Relaxed structures: Fm-3m Rb2S(111) on F-43m CdTe(110)

5 cells of Rb2S(111) on 4 of CdTe(110), with [1-21] along [1-10]; the film is strained by −2.3% and −4.3% in the plane and +3.4% along its normal. The learned potential PET-MAD placed the film on the substrate, for up to three pairs of terminations. DFT then relaxed up to 6 Å on each side of the interface, with the rest of the substrate held and the rest of the film rigid, and the same atoms of each slab alone.

The interface (40 Cd, 50 Rb, 25 S and 40 Te atoms), relaxed in r2SCAN+rVV10:
155
Lattice="-9.2304 0 0 -4.6152 -13.0538 0 0 0 60.48" pbc="T T F"
Te -9.233 -8.013 7.701
Te -4.618 -8.013 7.701
Te -9.233 -1.486 7.701
Te -4.618 -1.486 7.701
Cd -11.542 -9.321 8.507
Cd -6.927 -9.321 8.507
Cd -6.927 -2.794 8.507
Cd -2.311 -2.794 8.507
Cd -9.232 -6.595 10.121
Cd -4.616 -6.595 10.121
Cd -9.232 -0.068 10.121
Cd -4.616 -0.068 10.121
Te -11.541 -11.475 10.249
Te -6.926 -11.475 10.249
Te -6.926 -4.948 10.249
Te -2.31 -4.948 10.249
Cd -11.538 -9.79 12.512
Cd -6.923 -9.79 12.512
Te -9.23 -8.159 12.512
Te -4.615 -8.159 12.512
Cd -6.923 -3.264 12.512
Cd -2.308 -3.264 12.512
Te -9.23 -1.632 12.512
Te -4.615 -1.632 12.512
Te -11.538 -11.422 14.819
Te -6.923 -11.422 14.819
Cd -9.23 -6.527 14.819
Cd -4.615 -6.527 14.819
Te -6.923 -4.895 14.819
Te -2.308 -4.895 14.819
Cd -4.615 0 14.819
Cd 0 0 14.819
Cd -11.538 -9.79 17.127
Cd -6.923 -9.79 17.127
Te -9.23 -8.159 17.127
Te -4.615 -8.159 17.127
Cd -6.923 -3.264 17.127
Cd -2.308 -3.264 17.127
Te -9.23 -1.632 17.127
Te -4.615 -1.632 17.127
Te -11.538 -11.422 19.434
Te -6.923 -11.422 19.434
Cd -9.23 -6.527 19.434
Cd -4.615 -6.527 19.434
Te -6.923 -4.895 19.434
Te -2.308 -4.895 19.434
Cd -4.615 0 19.434
Cd 0 0 19.434
Cd -11.538 -9.79 21.742
Cd -6.923 -9.79 21.742
Te -9.23 -8.159 21.742
Te -4.615 -8.159 21.742
Cd -6.923 -3.264 21.742
Cd -2.308 -3.264 21.742
Te -9.23 -1.632 21.742
Te -4.615 -1.632 21.742
Te -11.538 -11.422 24.05
Te -6.923 -11.422 24.05
Cd -9.23 -6.527 24.05
Cd -4.615 -6.527 24.05
Te -6.923 -4.895 24.05
Te -2.308 -4.895 24.05
Cd -4.615 0 24.05
Cd 0 0 24.05
Te -9.214 -8.211 26.32
Te -4.609 -8.208 26.321
Te -4.609 -1.705 26.296
Cd -11.528 -9.864 26.449
Cd -6.903 -9.879 26.447
Cd -6.925 -3.353 26.448
Cd -2.275 -3.332 26.448
Te -9.214 -1.656 26.351
Cd -9.266 -12.568 27.959
Cd -9.251 -6.043 28.036
Cd -4.654 -6.047 28.048
Cd -4.631 -12.582 28.15
Te -11.531 -11.261 28.886
Te -6.983 -11.291 28.878
Te -2.325 -4.762 28.878
Te -6.965 -4.742 28.889
Rb -9.565 -7.818 31.637
Rb -9.571 -2.589 31.603
Rb -9.514 -12.979 31.772
Rb -4.902 -10.311 31.76
Rb -4.873 -5.097 31.887
S -12.625 -13.002 32.881
S -8.012 -5.174 32.933
S -8.004 -10.356 33.001
S -3.356 -7.745 32.983
S -3.36 -2.501 33.029
Rb -6.416 -12.962 34.175
Rb -11.066 -10.381 34.174
Rb -6.451 -7.755 34.182
Rb -11.027 -5.138 34.187
Rb -6.475 -2.539 34.164
Rb -12.645 -12.988 36.342
Rb -8.03 -10.374 36.367
Rb -3.408 -7.759 36.356
Rb -8.029 -5.156 36.357
Rb -3.412 -2.535 36.369
S -6.474 -12.984 37.577
S -11.09 -10.373 37.577
S -6.474 -7.762 37.577
S -1.859 -5.151 37.577
S -6.474 -2.541 37.577
Rb -9.535 -12.985 38.782
Rb -4.919 -10.374 38.782
Rb -9.535 -7.763 38.782
Rb -4.919 -5.153 38.782
Rb -9.535 -2.542 38.782
Rb -6.487 -12.984 40.984
Rb -11.103 -10.373 40.984
Rb -6.488 -7.762 40.984
Rb -1.872 -5.151 40.984
Rb -6.488 -2.541 40.984
S -9.551 -12.984 42.184
S -4.936 -10.373 42.184
S -9.551 -7.762 42.184
S -4.936 -5.151 42.184
S -9.551 -2.541 42.184
Rb -12.612 -12.985 43.389
Rb -7.996 -10.374 43.389
Rb -3.381 -7.763 43.389
Rb -7.996 -5.153 43.389
Rb -3.381 -2.542 43.389
Rb -9.564 -12.984 45.591
Rb -4.949 -10.373 45.591
Rb -9.564 -7.762 45.591
Rb -4.949 -5.151 45.591
Rb -9.564 -2.541 45.591
S -12.628 -12.984 46.792
S -8.013 -10.373 46.792
S -3.398 -7.762 46.792
S -8.013 -5.151 46.792
S -3.398 -2.541 46.792
Rb -6.458 -12.985 47.996
Rb -11.073 -10.374 47.996
Rb -6.458 -7.763 47.996
Rb -1.843 -5.153 47.996
Rb -6.458 -2.542 47.996
Rb -12.646 -12.981 50.187
Rb -8.031 -10.371 50.187
Rb -3.416 -7.76 50.187
Rb -8.031 -5.149 50.187
Rb -3.416 -2.538 50.187
S -6.475 -12.975 51.42
S -11.091 -10.364 51.42
S -6.475 -7.753 51.42
S -1.86 -5.142 51.42
S -6.475 -2.531 51.42
Rb -9.546 -12.983 52.71
Rb -4.931 -10.373 52.71
Rb -9.546 -7.762 52.71
Rb -4.931 -5.151 52.71
Rb -9.546 -2.54 52.71

The strained slab of Fm-3m Rb2S(111) alone (50 Rb and 25 S atoms), relaxed in r2SCAN+rVV10:
75
Lattice="-9.2304 0 0 -4.6152 -13.0538 0 0 0 34.56" pbc="T T F"
Rb -9.559 -12.989 6.82
Rb -4.944 -10.378 6.818
Rb -9.56 -7.767 6.818
Rb -4.944 -5.155 6.821
Rb -9.56 -2.545 6.82
S -12.627 -12.988 8.041
S -8.012 -10.378 8.042
S -3.396 -7.768 8.041
S -8.012 -5.157 8.042
S -3.396 -2.545 8.043
Rb -6.458 -12.988 9.285
Rb -11.074 -10.377 9.284
Rb -6.46 -7.768 9.284
Rb -1.843 -5.158 9.284
Rb -6.459 -2.546 9.284
Rb -12.653 -12.989 11.455
Rb -8.039 -10.379 11.453
Rb -3.423 -7.768 11.454
Rb -8.039 -5.157 11.455
Rb -3.423 -2.546 11.455
S -6.484 -12.989 12.676
S -11.1 -10.378 12.676
S -6.484 -7.768 12.676
S -1.869 -5.157 12.676
S -6.484 -2.546 12.676
Rb -9.544 -12.99 13.88
Rb -4.929 -10.38 13.88
Rb -9.544 -7.769 13.88
Rb -4.929 -5.158 13.88
Rb -9.544 -2.547 13.88
Rb -6.497 -12.989 16.082
Rb -11.113 -10.378 16.082
Rb -6.497 -7.768 16.082
Rb -1.882 -5.157 16.082
Rb -6.497 -2.546 16.082
S -9.561 -12.989 17.283
S -4.946 -10.378 17.283
S -9.561 -7.768 17.283
S -4.946 -5.157 17.283
S -9.561 -2.546 17.283
Rb -12.621 -12.99 18.487
Rb -8.006 -10.38 18.487
Rb -3.391 -7.769 18.487
Rb -8.006 -5.158 18.487
Rb -3.391 -2.547 18.487
Rb -9.574 -12.989 20.689
Rb -4.959 -10.378 20.689
Rb -9.574 -7.768 20.689
Rb -4.959 -5.157 20.689
Rb -9.574 -2.546 20.689
S -12.638 -12.989 21.89
S -8.023 -10.378 21.89
S -3.407 -7.768 21.89
S -8.023 -5.157 21.89
S -3.408 -2.546 21.89
Rb -6.468 -12.99 23.094
Rb -11.083 -10.38 23.094
Rb -6.468 -7.769 23.094
Rb -1.852 -5.158 23.094
Rb -6.468 -2.547 23.094
Rb -12.656 -12.987 25.285
Rb -8.041 -10.376 25.285
Rb -3.425 -7.765 25.285
Rb -8.041 -5.155 25.285
Rb -3.426 -2.544 25.285
S -6.485 -12.98 26.518
S -11.1 -10.369 26.518
S -6.485 -7.758 26.518
S -1.87 -5.148 26.518
S -6.485 -2.537 26.518
Rb -9.556 -12.989 27.808
Rb -4.941 -10.378 27.808
Rb -9.556 -7.767 27.808
Rb -4.941 -5.157 27.808
Rb -9.556 -2.546 27.808
